Relaxed structures: Pmn21 Cu2MgSiSe4(010) on P-3m1 CaI2(0001)

2 cells of Cu2MgSiSe4(010) on 6 of CaI2(0001), with [100] along [1-100]; the film is strained by +3.3% and −2.1% in the plane and −0.2% along its normal. The learned potential PET-MAD placed the film on the substrate, for up to three pairs of terminations. DFT then relaxed up to 6 Å on each side of the interface, with the rest of the substrate held and the rest of the film rigid, and the same atoms of each slab alone.

The interface (18 Ca, 32 Cu, 36 I, 16 Mg, 64 Se and 16 Si atoms), relaxed in r2SCAN+rVV10:
182
Lattice="0 7.7468 0 -13.4179 0 0 0 0 60.48" pbc="T T F"
I -11.184 1.289 7.434
I -6.711 1.289 7.434
I -2.238 1.289 7.434
I -8.947 5.162 7.434
I -4.475 5.162 7.434
I -0.002 5.162 7.434
Ca -11.185 3.868 9.2
Ca -6.713 3.868 9.2
Ca -2.24 3.868 9.2
Ca -8.949 7.742 9.2
Ca -4.476 7.742 9.2
Ca -0.004 7.742 9.2
I -8.946 2.583 10.977
I -4.473 2.583 10.977
I -0.001 2.583 10.977
I -11.182 6.456 10.977
I -6.71 6.456 10.977
I -2.237 6.456 10.977
I -11.182 1.291 14.442
I -6.709 1.291 14.442
I -2.236 1.291 14.442
I -8.945 5.165 14.442
I -4.473 5.165 14.442
I 0 5.165 14.442
Ca -8.945 0 16.221
Ca -4.473 0 16.221
Ca 0 0 16.221
Ca -11.182 3.873 16.221
Ca -6.709 3.873 16.221
Ca -2.236 3.873 16.221
I -8.945 2.582 18
I -4.473 2.582 18
I 0 2.582 18
I -11.182 6.456 18
I -6.709 6.456 18
I -2.236 6.456 18
I -2.247 1.248 21.417
I -11.191 1.274 21.421
I -6.703 1.276 21.43
I -8.944 5.144 21.426
I -13.41 5.169 21.412
I -4.494 5.17 21.424
Ca -2.249 3.87 23.145
Ca -6.713 3.843 23.206
Ca -11.177 3.86 23.192
Ca -8.959 7.743 23.179
Ca -4.466 7.735 23.219
Ca -0.006 7.718 23.204
I -4.44 2.578 24.946
I -0.039 2.574 24.864
I -6.741 6.441 24.933
I -8.949 2.562 24.99
I -11.164 6.438 24.986
I -2.235 6.424 25.035
Se -12.917 0.709 28.14
Se -6.214 0.733 28.099
Se -12.914 4.383 28.144
Se -6.219 4.362 28.103
Cu -8.426 0.636 28.818
Cu -1.725 0.632 28.817
Cu -8.433 4.442 28.82
Cu -1.723 4.455 28.819
Se -9.804 2.539 29.016
Se -3.088 2.545 28.977
Si -5.436 2.547 29.238
Si -12.151 2.545 29.256
Mg -12.169 6.421 29.514
Se -9.528 6.415 29.498
Mg -5.484 6.421 29.46
Se -2.833 6.417 29.505
Mg -8.727 2.544 31.387
Se -6.103 2.543 31.44
Mg -2.029 2.544 31.365
Se -12.824 2.542 31.454
Si -8.78 6.416 31.68
Si -2.082 6.417 31.686
Se -13.196 6.416 31.844
Se -6.474 6.416 31.815
Cu -12.032 0.625 32.654
Cu -5.326 0.623 32.653
Cu -12.03 4.46 32.652
Cu -5.324 4.463 32.652
Se -9.623 0.509 32.759
Se -2.918 0.515 32.76
Se -9.622 4.577 32.762
Se -2.916 4.572 32.762
Se -12.986 0.725 34.892
Se -6.277 0.725 34.892
Se -12.983 4.36 34.89
Se -6.274 4.36 34.89
Cu -8.7 0.595 35.011
Cu -1.991 0.595 35.011
Cu -8.694 4.489 35.016
Cu -1.985 4.489 35.016
Se -9.83 2.543 35.889
Se -3.121 2.543 35.889
Si -12.14 2.542 36.01
Si -5.431 2.542 36.01
Mg -12.115 6.416 36.197
Se -9.507 6.415 36.219
Mg -5.406 6.416 36.197
Se -2.798 6.415 36.219
Se -12.858 2.543 38.185
Mg -8.757 2.543 38.212
Se -6.149 2.543 38.185
Mg -2.048 2.543 38.212
Si -8.788 6.417 38.394
Si -2.079 6.417 38.394
Se -13.188 6.415 38.519
Se -6.479 6.415 38.519
Cu -12.052 0.617 39.392
Cu -5.343 0.617 39.392
Cu -12.047 4.468 39.393
Cu -5.338 4.468 39.393
Se -9.632 0.489 39.513
Se -2.923 0.489 39.513
Se -9.629 4.599 39.516
Se -2.92 4.599 39.516
Se -12.986 0.725 41.64
Se -6.277 0.725 41.64
Se -12.983 4.36 41.638
Se -6.274 4.36 41.638
Cu -8.7 0.595 41.759
Cu -1.991 0.595 41.759
Cu -8.694 4.489 41.764
Cu -1.985 4.489 41.764
Se -9.83 2.543 42.636
Se -3.121 2.543 42.636
Si -12.14 2.542 42.758
Si -5.431 2.542 42.758
Mg -12.115 6.416 42.944
Mg -5.406 6.416 42.944
Se -9.507 6.415 42.967
Se -2.798 6.415 42.967
Se -12.858 2.543 44.933
Se -6.149 2.543 44.933
Mg -8.757 2.543 44.959
Mg -2.048 2.543 44.959
Si -8.788 6.417 45.142
Si -2.079 6.417 45.142
Se -13.188 6.415 45.267
Se -6.479 6.415 45.267
Cu -12.052 0.617 46.14
Cu -5.343 0.617 46.14
Cu -12.047 4.468 46.14
Cu -5.338 4.468 46.14
Se -9.632 0.489 46.261
Se -2.923 0.489 46.261
Se -9.629 4.599 46.264
Se -2.92 4.599 46.264
Se -12.986 0.725 48.388
Se -6.277 0.725 48.388
Se -12.983 4.36 48.386
Se -6.274 4.36 48.386
Cu -8.7 0.595 48.507
Cu -1.991 0.595 48.507
Cu -8.694 4.489 48.511
Cu -1.985 4.489 48.511
Se -9.832 2.543 49.338
Se -3.123 2.543 49.338
Si -12.133 2.543 49.475
Si -5.424 2.543 49.475
Mg -12.1 6.415 49.742
Se -9.473 6.417 49.713
Mg -5.391 6.415 49.742
Se -2.764 6.417 49.713
Se -12.873 2.54 51.641
Se -6.164 2.54 51.641
Mg -8.82 2.545 51.692
Mg -2.111 2.545 51.692
Si -8.773 6.419 51.914
Si -2.064 6.419 51.914
Se -13.14 6.413 52.138
Se -6.431 6.413 52.138
Cu -11.743 0.574 52.271
Cu -5.034 0.574 52.271
Cu -11.737 4.504 52.274
Cu -5.028 4.504 52.274
Se -9.554 0.485 53.051
Se -2.845 0.485 53.051
Se -9.55 4.605 53.054
Se -2.841 4.605 53.054

The strained slab of Pmn21 Cu2MgSiSe4(010) alone (32 Cu, 16 Mg, 64 Se and 16 Si atoms), relaxed in r2SCAN+rVV10:
128
Lattice="0 7.7468 0 -13.4179 0 0 0 0 38.4" pbc="T T F"
Se -12.926 0.715 6.716
Se -6.217 0.715 6.716
Se -12.926 4.363 6.717
Se -6.218 4.363 6.717
Cu -8.418 0.63 7.479
Cu -1.71 0.63 7.479
Cu -8.419 4.444 7.479
Cu -1.71 4.444 7.479
Se -9.8 2.537 7.615
Se -3.092 2.538 7.615
Si -12.151 2.538 7.849
Si -5.442 2.539 7.849
Mg -12.197 6.413 8.095
Se -9.539 6.411 8.138
Mg -5.488 6.413 8.095
Se -2.831 6.411 8.138
Mg -8.74 2.539 10.001
Mg -2.031 2.539 10.001
Se -12.824 2.539 10.053
Se -6.115 2.539 10.052
Si -8.789 6.412 10.315
Si -2.081 6.412 10.315
Se -13.192 6.412 10.449
Se -6.483 6.412 10.449
Cu -12.042 0.625 11.274
Cu -5.333 0.625 11.274
Cu -12.04 4.452 11.272
Cu -5.331 4.452 11.272
Se -9.632 0.509 11.387
Se -2.923 0.509 11.387
Se -9.63 4.568 11.389
Se -2.921 4.568 11.389
Se -12.992 0.718 13.515
Se -6.283 0.718 13.515
Se -12.989 4.353 13.513
Se -6.28 4.353 13.513
Cu -8.706 0.588 13.634
Cu -1.997 0.588 13.634
Cu -8.7 4.482 13.638
Cu -1.991 4.482 13.638
Se -9.836 2.536 14.511
Se -3.127 2.536 14.511
Si -12.146 2.535 14.633
Si -5.437 2.535 14.633
Mg -12.121 6.409 14.819
Se -9.513 6.409 14.841
Mg -5.412 6.409 14.819
Se -2.804 6.409 14.841
Se -12.865 2.536 16.807
Mg -8.763 2.536 16.834
Se -6.156 2.536 16.807
Mg -2.054 2.536 16.834
Si -8.794 6.41 17.017
Si -2.085 6.41 17.017
Se -13.194 6.408 17.141
Se -6.485 6.408 17.141
Cu -12.058 0.61 18.014
Cu -5.349 0.61 18.014
Cu -12.053 4.462 18.015
Cu -5.344 4.462 18.015
Se -9.638 0.482 18.135
Se -2.929 0.482 18.135
Se -9.635 4.592 18.138
Se -2.926 4.592 18.138
Se -12.992 0.718 20.262
Se -6.283 0.718 20.262
Se -12.989 4.353 20.261
Se -6.28 4.353 20.261
Cu -8.706 0.588 20.382
Cu -1.997 0.588 20.382
Cu -8.7 4.482 20.386
Cu -1.991 4.482 20.386
Se -9.836 2.536 21.259
Se -3.127 2.536 21.259
Si -12.146 2.535 21.38
Si -5.437 2.535 21.38
Mg -12.121 6.409 21.567
Se -9.513 6.409 21.589
Mg -5.412 6.409 21.567
Se -2.804 6.409 21.589
Se -12.865 2.536 23.555
Mg -8.763 2.536 23.582
Se -6.156 2.536 23.555
Mg -2.054 2.536 23.582
Si -8.794 6.41 23.764
Si -2.085 6.41 23.764
Se -13.194 6.408 23.889
Se -6.485 6.408 23.889
Cu -12.058 0.61 24.762
Cu -5.349 0.61 24.762
Cu -12.053 4.462 24.763
Cu -5.344 4.462 24.763
Se -9.638 0.482 24.883
Se -2.929 0.482 24.883
Se -9.635 4.592 24.886
Se -2.926 4.592 24.886
Se -12.992 0.718 27.01
Se -6.283 0.718 27.01
Se -12.989 4.353 27.008
Se -6.28 4.353 27.008
Cu -8.706 0.588 27.129
Cu -1.997 0.588 27.129
Cu -8.7 4.482 27.134
Cu -1.991 4.482 27.134
Se -9.838 2.536 27.96
Se -3.129 2.536 27.96
Si -12.14 2.536 28.097
Si -5.431 2.536 28.097
Se -9.479 6.41 28.335
Se -2.771 6.41 28.335
Mg -12.107 6.408 28.364
Mg -5.398 6.408 28.364
Se -12.879 2.533 30.263
Mg -8.826 2.538 30.314
Se -6.17 2.533 30.263
Mg -2.117 2.538 30.314
Si -8.78 6.412 30.536
Si -2.071 6.412 30.536
Se -13.146 6.406 30.76
Se -6.438 6.406 30.76
Cu -11.749 0.567 30.893
Cu -5.04 0.567 30.893
Cu -11.743 4.497 30.896
Cu -5.034 4.497 30.896
Se -9.56 0.478 31.673
Se -2.851 0.478 31.673
Se -9.556 4.598 31.677
Se -2.847 4.598 31.677
